Relaxed point defects in AgMg2GaS4 (I-42m)

Each is one defect in a periodic cell, named by the atoms that it adds and removes. Nearby atoms may have rearranged, and its site needn't be the most stable one. Unless it was free, the lattice is the bulk crystal's, which may come from another functional.

Ag in place of one Ga atom (Ag7Ga5Mg12S24, charge -1, atomic moments summing to 0.8 μB), relaxed in r2SCAN:
48
Lattice="2.8687 -8.606 -5.3747 2.8687 8.606 -5.3747 8.606 -2.8687 5.3747" pbc="T T T"
Ag 5.711 -0.013 -10.701
Mg 5.684 -2.835 -8.085
S 4.27 -1.383 -6.86
S 7.197 1.363 -6.868
S 7.027 -4.367 -6.718
S 10.155 -1.324 -6.738
S 4.434 4.374 -6.707
Ga 5.731 -5.687 -5.386
Ag 5.73 -0.013 -5.374
Ga 11.448 -0.006 -5.393
Ga 5.736 5.688 -5.366
Ag 8.542 -2.801 -5.335
Ag 2.952 2.816 -5.272
S 7.099 -7.027 -4.136
S 4.426 -4.371 -4.06
S 10.108 -4.422 -4.113
S 4.437 7.024 -4.059
S 12.758 -1.295 -4.049
S 10.171 1.319 -4.044
S 7.056 4.39 -4.03
S 7.168 -1.329 -3.866
S 4.327 1.317 -3.83
Mg 5.785 -8.581 -2.775
Mg 2.923 -5.765 -2.714
Mg 8.592 -5.728 -2.713
Mg 5.76 -2.854 -2.67
Mg 11.428 -2.888 -2.741
Mg 11.491 2.84 -2.673
Mg 5.708 2.866 -2.651
Mg 8.608 5.718 -2.693
Mg 2.806 -0.009 -2.589
Mg 8.679 0.005 -2.619
S 9.879 -7.303 -1.362
S 7.32 -4.185 -1.319
S 4.167 -1.592 -1.307
S 9.978 -1.562 -1.275
S 1.495 1.584 -1.276
S 7.314 1.564 -1.336
S 9.931 4.171 -1.331
Ag 5.738 -5.763 -0.064
Ag 11.451 -5.737 -0.07
Ag 5.772 -0.035 -0.051
Ga 8.639 -2.882 0.011
Ga 8.605 2.867 -0.002
S 7.303 -1.573 1.334
S 9.914 1.526 1.299
S 9.918 -4.203 1.364
Mg 8.595 0.007 2.684

Mg in place of one S atom (Ag6Ga6Mg13S23, charge +2), relaxed in r2SCAN:
48
Lattice="2.8687 -8.606 -5.3747 2.8687 8.606 -5.3747 8.606 -2.8687 5.3747" pbc="T T T"
Mg 5.773 -2.997 -8.087
Mg 8.432 -0.01 -8.032
S 4.501 4.376 -6.872
S 10.002 -1.438 -6.81
S 4.619 -1.319 -6.763
S 7.093 -4.485 -6.665
Mg 5.971 2.634 -5.906
Ga 6.209 -0.015 -5.678
Ga 11.321 -0.234 -5.467
Ga 5.797 -5.806 -5.349
Ag 8.666 -3.03 -5.258
Ag 2.876 2.826 -5.339
Ag 3.238 -2.633 -5.183
S 4.631 1.313 -4.2
S 6.952 4.302 -4.224
S 7.152 -1.362 -4.072
S 12.725 -1.414 -4.099
S 4.377 7.004 -4.109
S 10.183 1.192 -4.028
S 7.013 -7.108 -3.902
Mg 2.165 -4.937 -3.922
S 4.511 -4.518 -3.946
S 10.194 -4.548 -3.94
Mg 2.954 0.051 -2.804
Mg 8.556 5.663 -2.758
Mg 5.806 -2.848 -2.713
Mg 11.358 2.905 -2.669
Mg 8.656 -5.84 -2.568
Mg 11.521 -2.968 -2.638
Mg 8.623 -0.098 -2.624
Mg 5.749 2.782 -2.575
S 4.253 -1.491 -1.386
S 7.346 -4.18 -1.337
S 9.99 -1.625 -1.293
S 1.636 1.501 -1.335
S 7.307 1.465 -1.288
S 9.827 4.153 -1.321
S 9.97 -7.404 -1.104
Ga 2.865 -2.735 -0.139
Ga 8.655 -2.894 0.027
Ga 8.592 2.784 0.049
Ag 5.735 -0.003 0.122
Ag 6.048 -5.628 0.221
S 9.929 1.462 1.34
S 9.961 -4.261 1.354
S 7.307 -1.626 1.373
Mg 8.621 -0.069 2.747
Ag 8.597 -2.881 5.263

Mg in place of one S atom (Ag6Ga6Mg13S23, charge -2), loosely relaxed in r2SCAN:
48
Lattice="2.8687 -8.606 -5.3747 2.8687 8.606 -5.3747 8.606 -2.8687 5.3747" pbc="T T T"
S 4.8 1.409 -8.955
Mg 5.645 -2.928 -8.07
Mg 6.216 0.125 -7.575
S 10.079 -1.505 -7.107
S 4.386 4.479 -6.783
S 7.084 -4.28 -6.707
S 4.461 -1.369 -6.624
Ag 7.838 1.769 -6.095
Ga 5.767 -5.605 -5.402
Ag 8.593 -2.598 -5.371
Ag 3.027 2.877 -5.331
Ga 5.659 5.695 -5.305
Ga 11.167 -0.319 -5.089
Ga 5.897 0.333 -4.956
S 7.305 -6.851 -4.294
S 7.021 4.181 -4.314
S 9.687 1.647 -4.217
S 10.227 -4.268 -4.06
S 4.502 -4.227 -4.099
S 4.4 7.113 -3.945
S 7.083 -1.325 -3.757
S 4.234 1.366 -3.684
Mg 6.153 -8.261 -2.755
Mg 8.712 -5.632 -2.662
Mg 11.609 -2.79 -2.656
Mg 8.69 0.111 -2.664
Mg 5.734 2.934 -2.628
Mg 3.291 -5.561 -2.487
Mg 5.79 -2.883 -2.514
Mg 2.71 -0.029 -2.514
S 9.927 4.212 -1.377
S 9.731 -7.375 -1.344
S 10.032 -1.48 -1.319
S 7.295 1.621 -1.278
S 1.49 1.681 -1.278
S 7.346 -4.209 -1.242
S 4.103 -1.58 -1.244
Ag 11.323 -5.858 -0.191
Ga 8.691 -2.848 -0.057
Ag 5.822 -0.108 -0.074
Ga 8.609 2.951 0.011
S 9.943 -4.194 1.326
S 7.35 -1.598 1.311
S 9.882 1.535 1.292
Mg 5.693 -3.037 2.436
Mg 8.453 -5.774 2.493
Mg 8.487 0.068 2.723
Ag 8.605 -2.901 5.272

Mg in place of one S atom (Ag6Ga6Mg13S23, charge +3, atomic moments summing to 0.5 μB), relaxed in r2SCAN:
48
Lattice="2.8687 -8.606 -5.3747 2.8687 8.606 -5.3747 8.606 -2.8687 5.3747" pbc="T T T"
Mg 5.803 -2.939 -8.101
S 4.489 4.312 -6.921
S 10.042 -1.487 -6.823
S 4.597 -1.264 -6.784
S 7.09 -4.421 -6.693
Mg 5.84 2.62 -5.783
Ga 11.334 -0.21 -5.502
Ga 5.813 -5.737 -5.37
Ag 8.67 -3.045 -5.278
Ga 5.867 -0.138 -5.313
Ag 3.2 -2.622 -5.214
S 6.919 4.276 -4.218
S 4.359 6.99 -4.222
S 12.708 -1.415 -4.128
S 10.139 1.173 -4.085
S 4.505 1.343 -4.077
S 7.138 -6.988 -3.98
S 10.213 -4.511 -3.953
S 4.544 -4.447 -3.98
S 7.173 -1.388 -4.021
Mg 2.244 -4.999 -3.944
Mg 6.021 -8.881 -3.153
Mg 11.483 -2.907 -2.659
Mg 2.855 0.009 -2.683
Mg 11.345 2.849 -2.731
Mg 8.607 5.61 -2.747
Mg 5.82 -2.87 -2.636
Mg 8.641 -0.064 -2.601
Mg 8.72 -5.788 -2.532
Mg 5.766 2.805 -2.497
S 7.361 -4.189 -1.299
S 9.975 -1.611 -1.278
S 4.247 -1.508 -1.348
S 1.618 1.549 -1.287
S 7.327 1.473 -1.269
S 9.864 4.102 -1.336
S 9.995 -7.383 -1.101
Ga 2.833 -2.813 -0.198
Ag 11.403 0.027 -0.018
Ga 8.651 -2.884 0.05
Ag 5.773 -0.02 0.125
Ga 8.614 2.795 0.066
Ag 6.022 -5.59 0.264
S 9.954 -4.259 1.366
S 7.311 -1.62 1.394
S 9.939 1.5 1.383
Mg 8.624 -0.049 2.749
Ag 8.542 -2.851 5.209

Mg in place of one S atom (Ag6Ga6Mg13S23, charge +1, atomic moments summing to 0.5 μB), relaxed in r2SCAN:
48
Lattice="2.8687 -8.606 -5.3747 2.8687 8.606 -5.3747 8.606 -2.8687 5.3747" pbc="T T T"
Mg 5.772 -2.95 -8.099
Mg 8.354 0.245 -7.75
S 4.466 -1.421 -6.752
S 10.02 -1.371 -6.79
S 4.511 4.416 -6.797
S 7.09 -4.476 -6.693
Mg 6.1 2.645 -5.926
Ga 6.183 -0.176 -5.738
Ga 5.809 -5.805 -5.36
Ga 11.358 -0.226 -5.427
Ag 8.657 -2.983 -5.294
Ag 2.894 2.803 -5.347
Ag 3.044 -2.745 -5.237
S 4.7 1.321 -4.256
S 6.992 4.376 -4.181
S 12.763 -1.432 -4.069
S 4.506 -4.495 -3.996
S 10.168 -4.544 -3.976
S 7.112 -1.421 -4.005
S 10.226 1.215 -4.016
S 4.433 7.112 -3.982
S 7.012 -7.114 -3.916
Mg 2.181 -4.964 -3.784
Mg 3.023 0.071 -2.826
Mg 8.549 5.708 -2.752
Mg 8.622 -0.09 -2.664
Mg 8.64 -5.837 -2.581
Mg 11.483 -2.977 -2.644
Mg 5.794 -2.919 -2.632
Mg 5.78 2.839 -2.625
Mg 11.375 2.926 -2.646
S 4.244 -1.491 -1.368
S 1.66 1.505 -1.369
S 7.341 -4.235 -1.264
S 9.967 -1.617 -1.296
S 7.318 1.492 -1.323
S 9.844 4.198 -1.308
S 9.98 -7.408 -1.13
Ag 5.882 -6.161 -0.343
Ag 0.066 -0.025 -0.066
Ga 8.64 -2.899 0.04
Ga 2.881 -2.682 -0.013
Ga 8.6 2.804 0.025
Ag 5.74 0.029 0.091
S 9.951 1.48 1.308
S 9.961 -4.212 1.4
S 7.313 -1.587 1.368
Mg 8.649 -0.045 2.73

Mg in place of one Ag atom (Ag5Ga6Mg13S24, charge +1), loosely relaxed in r2SCAN:
48
Lattice="2.8687 -8.606 -5.3747 2.8687 8.606 -5.3747 8.606 -2.8687 5.3747" pbc="T T T"
Mg 5.733 -2.878 -8.029
Mg 8.623 0.003 -8.033
Mg 5.737 2.88 -8.034
S 7.024 -4.46 -6.704
S 4.424 -1.308 -6.709
S 10.163 -1.345 -6.704
S 7.044 1.306 -6.708
S 4.404 4.436 -6.71
Ag 8.576 -2.886 -5.377
Ga 5.735 -0.003 -5.365
Ga 5.724 -5.746 -5.342
S 12.847 -1.376 -4.093
S 10.174 1.279 -4.058
S 4.364 7.109 -4.087
S 7.047 -7.065 -4.045
S 4.405 -4.431 -4.041
S 10.16 -4.418 -4.044
S 7.042 -1.32 -4.041
S 4.422 1.319 -4.045
S 7.019 4.439 -4.048
Mg 8.6 -5.737 -2.687
Mg 5.734 -2.874 -2.684
Mg 11.458 -2.875 -2.665
Mg 2.88 -0.005 -2.713
Mg 8.602 -0.012 -2.694
Mg 5.736 2.861 -2.684
S 9.928 -7.301 -1.339
S 7.292 -4.185 -1.328
S 9.92 -1.55 -1.332
S 4.182 -1.539 -1.329
S 1.489 1.491 -1.283
S 7.332 1.585 -1.341
S 9.979 4.239 -1.293
Ga 8.612 -8.615 -0.035
Ag 5.732 -5.74 -0.008
Ag 11.473 -5.731 -0.012
Ga 2.867 -2.859 -0.03
Ga 8.608 -2.868 -0.007
Ag 5.764 0.017 -0.015
Ag 11.474 -0.008 -0.008
Ga 8.61 2.877 0.026
Mg 11.472 5.732 -0.002
S 9.917 -4.179 1.332
S 7.298 -1.554 1.329
S 9.939 1.565 1.331
Mg 8.605 -5.752 2.647
Mg 5.728 -2.865 2.649
Mg 8.606 0.014 2.659

Ga in place of one S atom (Ag6Ga7Mg12S23, charge +1), relaxed in r2SCAN:
48
Lattice="2.8687 -8.606 -5.3747 2.8687 8.606 -5.3747 8.606 -2.8687 5.3747" pbc="T T T"
Mg 5.696 -2.805 -8.03
S 7.079 -4.357 -6.779
S 10.072 -1.329 -6.79
S 4.428 -1.258 -6.657
S 4.418 4.292 -6.735
Ga 7.161 1.454 -6.421
Ga 5.776 -5.663 -5.473
Ga 5.697 5.641 -5.404
Ag 8.553 -2.863 -5.324
Ga 5.676 0.023 -5.163
Ag 2.891 2.845 -5.239
S 7.183 -6.931 -4.197
S 4.507 -4.293 -4.165
S 10.206 -4.36 -4.076
S 12.739 -1.315 -4.1
S 10.07 1.239 -4.112
S 7.018 4.278 -4.103
S 4.421 7.023 -4.084
S 7.033 -1.387 -3.928
S 4.263 1.24 -3.828
Mg 6.026 -8.673 -3.107
Mg 2.768 -5.469 -3.107
Mg 8.686 -5.686 -2.734
Mg 11.419 2.776 -2.695
Mg 8.571 5.661 -2.708
Mg 5.739 -2.891 -2.602
Mg 11.483 -2.852 -2.635
Mg 8.585 -0.083 -2.627
Mg 5.687 2.783 -2.642
Mg 2.744 -0.08 -2.536
S 9.889 -7.301 -1.353
S 7.406 -4.146 -1.357
S 9.919 4.144 -1.359
S 4.157 -1.615 -1.259
S 9.967 -1.539 -1.252
S 7.325 1.544 -1.333
S 1.501 1.592 -1.27
Ga 8.548 -8.64 -0.103
Ag 11.419 -5.687 -0.071
Ag 5.95 -5.578 0.048
Ag 5.81 -0.054 -0.041
Ga 8.61 2.867 0.008
Ag 11.432 5.706 -0.028
Ga 8.657 -2.858 0.056
S 9.884 -4.249 1.386
S 7.28 -1.595 1.366
S 9.92 1.583 1.355
Mg 8.6 0.006 2.672

Ga in place of one S atom (Ag6Ga7Mg12S23, charge +3), loosely relaxed in r2SCAN:
48
Lattice="2.8687 -8.606 -5.3747 2.8687 8.606 -5.3747 8.606 -2.8687 5.3747" pbc="T T T"
Mg 5.806 -2.94 -8.112
S 4.567 4.241 -6.901
S 10.043 -1.445 -6.82
S 4.578 -1.221 -6.823
S 7.097 -4.424 -6.717
Ga 6.281 2.423 -6.167
Ga 11.324 -0.166 -5.492
Ga 5.82 -5.708 -5.368
Ag 8.667 -3.026 -5.325
Ag 3.139 -2.606 -5.266
Ga 5.541 -0.276 -5.083
S 6.934 4.286 -4.161
S 4.361 6.971 -4.238
S 12.692 -1.398 -4.139
S 7.155 -1.349 -4.05
S 10.117 1.205 -4.08
S 7.133 -6.957 -3.971
S 10.206 -4.484 -3.965
S 4.568 -4.372 -4.007
S 4.401 1.321 -4.022
Mg 2.299 -5.024 -3.925
Mg 6.069 -8.915 -3.232
Mg 11.434 -2.85 -2.667
Mg 11.375 2.813 -2.692
Mg 8.599 5.603 -2.714
Mg 5.845 -2.853 -2.601
Mg 2.816 -0.014 -2.593
Mg 8.622 -0.025 -2.586
Mg 5.757 2.791 -2.55
Mg 8.732 -5.77 -2.536
S 7.374 -4.183 -1.286
S 9.943 -1.581 -1.258
S 4.248 -1.53 -1.306
S 7.297 1.487 -1.254
S 9.878 4.089 -1.328
S 1.595 1.573 -1.246
S 10.006 -7.354 -1.096
Ga 2.857 -2.884 -0.161
Ag 11.476 0.052 -0.074
Ga 8.644 -2.873 0.086
Ga 8.612 2.801 0.07
Ag 5.962 -5.611 0.178
Ag 5.768 -0.017 0.154
S 9.943 -4.257 1.399
S 7.301 -1.615 1.426
S 9.95 1.493 1.363
Mg 8.63 -0.032 2.75
Ag 8.533 -2.859 5.228

Ga in place of one S atom (Ag6Ga7Mg12S23, charge -1), loosely relaxed in r2SCAN:
48
Lattice="2.8687 -8.606 -5.3747 2.8687 8.606 -5.3747 8.606 -2.8687 5.3747" pbc="T T T"
Mg 5.71 -2.808 -8.033
S 7.017 -4.407 -6.725
S 4.369 -1.325 -6.678
Ga 7.559 1.09 -6.662
S 4.26 4.461 -6.72
S 10.342 -1.534 -6.635
Ga 5.717 -5.764 -5.434
Ga 5.798 0.044 -5.382
Ga 5.573 5.754 -5.388
Ag 8.531 -2.85 -5.304
Ag 14.232 -2.795 -5.313
Ga 11.476 -0.047 -5.337
Ag 2.897 2.817 -5.299
S 7.178 -7.063 -4.238
S 4.38 -4.426 -4.174
S 9.969 1.278 -4.248
S 4.377 7.124 -4.051
S 10.167 -4.432 -4.045
S 6.972 -1.422 -3.911
S 12.852 -1.202 -3.883
S 4.347 1.253 -3.948
S 6.887 4.57 -3.91
Mg 6.136 -8.841 -2.866
Mg 11.331 2.78 -2.838
Mg 8.577 -5.76 -2.719
Mg 5.682 -3.004 -2.677
Mg 11.51 -2.876 -2.688
Mg 2.803 -0.065 -2.68
Mg 8.586 -0.075 -2.738
Mg 5.666 2.832 -2.683
Mg 3.009 -5.563 -2.481
S 9.861 -7.355 -1.375
S 7.336 1.563 -1.399
S 7.301 -4.235 -1.302
S 4.11 -1.645 -1.349
S 9.946 -1.554 -1.343
S 1.501 1.516 -1.348
S 9.97 4.122 -1.32
Ag 4.988 -5.202 -0.529
Ag 5.792 -0.098 -0.184
Ag 11.394 -5.761 -0.116
Ga 8.63 -2.886 -0.053
Ga 8.6 2.848 0.002
S 9.867 -4.233 1.317
S 7.308 -1.569 1.278
S 9.918 1.558 1.347
Mg 5.859 -2.958 2.658
Mg 8.599 -0.01 2.667

Ga in place of one S atom (Ag6Ga7Mg12S23, charge -3), relaxed in r2SCAN:
48
Lattice="2.8687 -8.606 -5.3747 2.8687 8.606 -5.3747 8.606 -2.8687 5.3747" pbc="T T T"
Mg 5.699 -2.837 -8.057
Ga 7.192 1.227 -7.037
S 7.026 -4.444 -6.764
S 10.213 -1.525 -6.772
S 4.292 4.397 -6.754
S 4.292 -1.379 -6.743
Ga 5.803 0.1 -5.544
Ga 5.687 -5.747 -5.422
Ga 11.237 0.01 -5.426
Ga 5.699 5.538 -5.383
Ag 8.479 -2.811 -5.348
Ag 2.945 2.812 -5.251
S 7.161 -7.056 -4.255
S 4.387 -4.285 -4.26
S 9.953 1.427 -4.163
Ag 3.553 -7.891 -4.12
S 10.155 -4.412 -4.095
S 12.604 -1.112 -4.056
S 4.47 6.873 -4.095
S 7.069 4.314 -4.006
S 6.953 -1.364 -3.949
S 4.327 1.193 -3.898
Mg 5.954 -8.789 -2.849
Mg 8.567 -5.733 -2.795
Mg 8.58 -0.035 -2.774
Mg 2.894 -5.591 -2.727
Mg 5.706 -2.99 -2.692
Mg 11.526 -2.833 -2.749
Mg 5.689 2.777 -2.701
Mg 11.346 2.818 -2.724
Mg 8.688 5.562 -2.676
Mg 2.788 -0.074 -2.574
S 9.75 -7.351 -1.443
S 7.396 -4.16 -1.369
S 9.969 -1.505 -1.351
S 4.134 -1.709 -1.331
S 7.311 1.512 -1.341
S 1.432 1.481 -1.244
S 9.998 4.152 -1.221
Ag 5.458 -5.548 -0.527
Ag 11.25 -5.744 -0.223
Ag 5.77 -0.157 -0.128
Ga 8.68 -2.848 -0.043
Ga 8.614 2.843 -0.009
S 7.296 -1.625 1.323
S 9.874 -4.217 1.354
S 9.868 1.495 1.369
Mg 8.551 -0.049 2.735

Ga in place of one S atom (Ag6Ga7Mg12S23, charge +2, atomic moments summing to 0.6 μB), relaxed in r2SCAN:
48
Lattice="2.8687 -8.606 -5.3747 2.8687 8.606 -5.3747 8.606 -2.8687 5.3747" pbc="T T T"
Mg 5.748 -2.919 -8.06
S 4.576 4.154 -6.877
S 10.036 -1.453 -6.806
S 4.521 -1.243 -6.77
S 7.087 -4.414 -6.697
Ga 6.711 2.336 -6.489
Ga 11.313 -0.162 -5.488
Ga 5.816 -5.725 -5.38
Ga 5.698 0.102 -5.337
Ag 2.88 2.899 -5.341
Ag 8.571 -2.944 -5.237
Ag 3.129 -2.612 -5.21
S 4.359 6.897 -4.231
S 12.675 -1.405 -4.132
S 7.077 -1.242 -4.083
S 10.124 1.224 -4.078
S 6.983 4.287 -4.084
S 7.115 -6.979 -3.958
S 10.166 -4.467 -3.986
S 4.557 -4.414 -3.995
S 4.324 1.304 -3.951
Mg 2.268 -5.021 -3.904
Mg 6.105 -8.996 -3.29
Mg 5.82 -2.777 -2.677
Mg 8.607 5.594 -2.686
Mg 11.436 -2.885 -2.641
Mg 2.831 -0.047 -2.596
Mg 8.594 -0.041 -2.618
Mg 5.701 2.774 -2.598
Mg 11.414 2.764 -2.617
Mg 8.713 -5.761 -2.539
S 7.379 -4.113 -1.339
S 4.221 -1.573 -1.266
S 9.949 -1.554 -1.257
S 7.275 1.491 -1.27
S 9.887 4.072 -1.308
S 1.58 1.542 -1.23
S 9.988 -7.353 -1.1
Ga 2.872 -2.996 -0.135
Ga 8.655 -2.858 0.076
Ag 5.768 -0.022 0.138
Ga 8.575 2.8 0.067
Ag 6.017 -5.544 0.16
S 9.902 -4.27 1.418
S 7.299 -1.617 1.434
S 9.906 1.505 1.383
Mg 8.626 -0.044 2.768
Ag 8.54 -2.89 5.283

Ga in place of one S atom (Ag6Ga7Mg12S23, charge -2, atomic moments summing to 0.4 μB), relaxed in r2SCAN:
48
Lattice="2.8687 -8.606 -5.3747 2.8687 8.606 -5.3747 8.606 -2.8687 5.3747" pbc="T T T"
Ag 6.391 0.694 -9.447
Mg 5.684 -2.858 -8.102
Ga 7.062 1.343 -6.981
S 7.043 -4.442 -6.82
S 10.097 -1.407 -6.813
S 4.337 4.372 -6.766
S 4.283 -1.419 -6.741
Ga 5.724 -5.717 -5.46
Ga 5.754 0.015 -5.505
Ga 11.25 0.009 -5.451
Ag 8.51 -2.872 -5.38
Ga 5.738 5.546 -5.4
Ag 2.936 2.796 -5.283
S 7.176 -7.009 -4.246
S 4.446 -4.281 -4.228
S 10.141 -4.425 -4.098
S 12.571 -1.208 -4.11
S 10.029 1.378 -4.093
S 7.108 4.3 -4.065
S 4.472 6.868 -4.113
S 6.999 -1.375 -3.998
S 4.34 1.178 -3.936
Mg 5.906 -8.674 -2.963
Mg 2.781 -5.54 -2.95
Mg 8.579 -5.712 -2.751
Mg 5.715 2.778 -2.755
Mg 5.746 -2.94 -2.677
Mg 11.479 -2.875 -2.723
Mg 8.58 -0.052 -2.746
Mg 11.358 2.855 -2.665
Mg 8.618 5.616 -2.662
Mg 2.796 -0.053 -2.568
S 9.778 -7.34 -1.406
S 7.302 1.515 -1.362
S 7.37 -4.162 -1.332
S 4.154 -1.677 -1.33
S 9.946 -1.537 -1.33
S 1.445 1.498 -1.219
S 9.952 4.192 -1.225
Ag 5.659 -5.779 -0.345
Ag 11.262 -5.746 -0.125
Ag 5.789 -0.131 -0.104
Ga 8.656 -2.857 0.003
Ga 8.604 2.84 -0.024
S 9.867 1.483 1.336
S 9.875 -4.211 1.387
S 7.282 -1.612 1.352
Mg 8.563 -0.044 2.736

Ga in place of one Ag atom (Ag5Ga7Mg12S24, charge +2), loosely relaxed in r2SCAN:
48
Lattice="2.8687 -8.606 -5.3747 2.8687 8.606 -5.3747 8.606 -2.8687 5.3747" pbc="T T T"
Mg 5.698 -2.868 -7.999
Mg 8.603 0.04 -8.009
Mg 5.76 2.856 -8.007
S 6.957 -4.505 -6.706
S 10.129 -1.369 -6.713
S 4.421 -1.305 -6.678
S 7.049 1.319 -6.65
S 4.397 4.421 -6.713
Ag 8.516 -2.913 -5.39
Ag 2.875 2.838 -5.379
Ga 5.703 -5.761 -5.278
Ga 5.725 0 -5.329
Ag 8.604 2.885 -5.339
S 12.932 -1.47 -4.16
S 7.056 -7.09 -4.052
S 10.152 -4.405 -4.055
S 10.229 1.247 -4.052
S 4.264 7.201 -4.145
S 4.381 -4.434 -4.023
S 7.039 -1.324 -4.027
S 4.411 1.323 -4.009
S 6.973 4.497 -4.026
Mg 8.599 -5.739 -2.689
Mg 5.735 -2.879 -2.672
Mg 11.466 -2.913 -2.655
Mg 2.872 -0.041 -2.725
Mg 8.624 -0.025 -2.706
Mg 5.727 2.874 -2.671
S 9.937 -7.314 -1.352
S 7.413 1.652 -1.382
S 7.284 -4.204 -1.323
S 9.946 -1.554 -1.35
S 4.194 -1.518 -1.318
S 1.401 1.4 -1.226
S 10.074 4.33 -1.241
Ga 8.603 -8.631 -0.095
Ga 2.859 -2.846 -0.079
Ag 5.822 0.077 -0.071
Ag 11.467 -5.739 -0.015
Ga 8.614 -2.868 -0.041
Ga 8.632 2.887 0.078
S 9.918 -4.175 1.302
S 7.3 -1.539 1.278
S 9.959 1.554 1.341
Mg 8.649 -5.748 2.623
Mg 5.739 -2.817 2.619
Mg 8.584 0 2.634
Ga 8.602 -2.869 5.364

Ga in place of one Mg atom (Ag6Ga7Mg11S24, charge -1), relaxed in r2SCAN:
48
Lattice="2.8687 -8.606 -5.3747 2.8687 8.606 -5.3747 8.606 -2.8687 5.3747" pbc="T T T"
Mg 5.754 -2.854 -8.079
S 7.162 -4.433 -6.859
S 10.089 -1.292 -6.788
S 4.447 -1.304 -6.727
S 7.113 1.26 -6.569
S 4.298 4.495 -6.534
Ga 5.832 -5.644 -5.461
Ag 8.599 -2.867 -5.417
Ga 11.403 -0.067 -5.386
Ga 5.792 -0.065 -5.343
Ag 2.868 2.819 -5.294
Ag 8.623 2.851 -5.323
Ga 5.685 5.773 -5.332
S 4.674 -4.155 -4.292
S 12.586 -1.521 -4.182
S 7.038 -7.024 -4.08
S 7.065 4.461 -4.056
S 10.091 -4.472 -4.044
S 7.122 -1.337 -3.979
S 4.449 1.24 -4.02
S 10.193 1.296 -4.002
S 4.395 7.134 -4.03
Ga 2.892 -5.68 -2.845
Mg 5.818 2.818 -2.778
Mg 5.689 -8.53 -2.696
Mg 8.573 -5.776 -2.669
Mg 11.411 -2.938 -2.675
Mg 2.876 -0.014 -2.66
Mg 8.655 -0.01 -2.655
Mg 8.583 5.753 -2.671
Mg 5.797 -2.859 -2.642
Mg 11.473 2.863 -2.633
S 9.872 -7.328 -1.312
S 7.308 -4.209 -1.281
S 4.174 -1.58 -1.318
S 9.927 -1.583 -1.278
S 7.305 1.526 -1.326
S 1.598 1.594 -1.346
S 9.874 4.174 -1.34
Ag 11.426 -5.718 -0.068
Ga 8.606 -2.884 0.045
Ag 5.72 -0.014 -0.004
Ga 8.587 2.866 0.015
S 9.919 -4.197 1.368
S 7.292 -1.556 1.356
S 9.885 1.568 1.368
Mg 8.594 0.006 2.721
Ag 8.61 -2.833 5.309

Ga in place of one Mg atom (Ag12Ga13Mg23S48, charge +1), relaxed in r2SCAN:
96
Lattice="-8.606 -8.606 -5.3747 -8.606 8.606 5.3747 -5.7373 5.7373 -10.7494" pbc="T T T"
S -15.802 -1.243 -14.735
Ga -14.345 -0.006 -13.434
S -13.104 -1.465 -12.136
S -15.583 1.454 -12.14
S -9.911 1.555 -12.092
Ag -11.448 0.006 -10.758
Ag -17.207 5.724 -10.753
Ga -14.279 2.834 -10.742
Ga -8.605 2.867 -10.743
S -13.029 -4.132 -9.461
S -15.653 4.12 -9.464
S -9.92 -1.552 -9.441
S -12.998 1.532 -9.404
S -7.296 1.544 -9.425
S -9.902 4.204 -9.421
S -18.773 7.284 -9.407
S -13.037 7.282 -9.429
Mg -11.473 -2.845 -8.071
Mg -8.611 -0.005 -8.061
Mg -5.744 2.848 -8.059
Mg -17.223 2.86 -8.058
Mg -20.093 5.733 -8.082
Mg -14.347 5.707 -8.09
Mg -17.193 8.601 -8.063
Mg -11.499 8.596 -8.062
Mg -14.343 0.003 -8.028
Mg -11.444 2.876 -8.046
Mg -8.604 5.747 -8.039
S -10.137 -4.402 -6.716
S -12.782 -1.315 -6.688
S -7.058 -1.321 -6.694
S -15.911 1.314 -6.696
S -10.152 1.306 -6.688
S -18.543 4.435 -6.717
S -12.791 4.414 -6.713
S -7.052 4.432 -6.707
S -15.892 7.026 -6.725
S -10.174 7.044 -6.713
S -12.795 10.16 -6.701
Ga -11.449 -5.674 -5.377
Ag -8.61 -2.842 -5.37
Ga -11.474 0.004 -5.358
Ga -5.743 -0.002 -5.368
Ag -14.341 2.861 -5.374
Ag -8.607 2.869 -5.353
Ag -2.874 2.869 -5.382
Ga -17.209 5.732 -5.387
Ga -11.49 5.724 -5.372
Ga -5.802 5.763 -5.363
Ag -14.347 8.588 -5.383
Ag -8.635 8.593 -5.385
Ga -11.472 11.458 -5.377
Ag -14.336 14.306 -5.371
S -15.901 4.425 -4.05
S -10.155 10.148 -4.053
S -7.147 -4.508 -3.985
S -10.151 -1.307 -4.021
S -4.446 -1.332 -4.034
S -12.788 1.314 -4.03
S -7.027 1.327 -4.03
S -10.178 4.421 -4.034
S -12.792 7.042 -4.041
S -7.074 7.075 -4.03
S -12.789 12.769 -4.035
Mg -11.464 -2.875 -2.705
Mg -5.746 -2.88 -2.668
Mg -14.333 -0.029 -2.698
Mg -8.602 0.028 -2.679
Mg -2.875 -0.01 -2.69
Mg -17.211 2.859 -2.713
Mg -11.5 2.879 -2.661
Mg -5.707 2.89 -2.684
Mg -14.351 5.736 -2.686
Mg -8.623 5.729 -2.671
Mg -11.478 8.598 -2.687
S -13.014 -1.581 -1.329
S -7.295 -1.563 -1.334
S -15.678 1.521 -1.339
S -9.934 1.561 -1.321
S -4.134 1.575 -1.297
S -13.086 4.175 -1.278
S -7.286 4.178 -1.331
S -9.931 7.289 -1.322
S -13.035 9.91 -1.325
Ag -5.729 0.013 -0.002
Ga -14.368 2.794 -0.003
Ga -8.608 2.868 -0.002
Ag -11.479 5.729 0.006
Ag -5.744 5.736 0.001
Ga -8.616 8.599 0.004
S -9.916 4.181 1.328
S -4.175 4.174 1.345
S -7.302 7.286 1.332
S -9.934 9.913 1.328
Mg -8.612 5.737 2.691
S -10.165 7.057 4.057
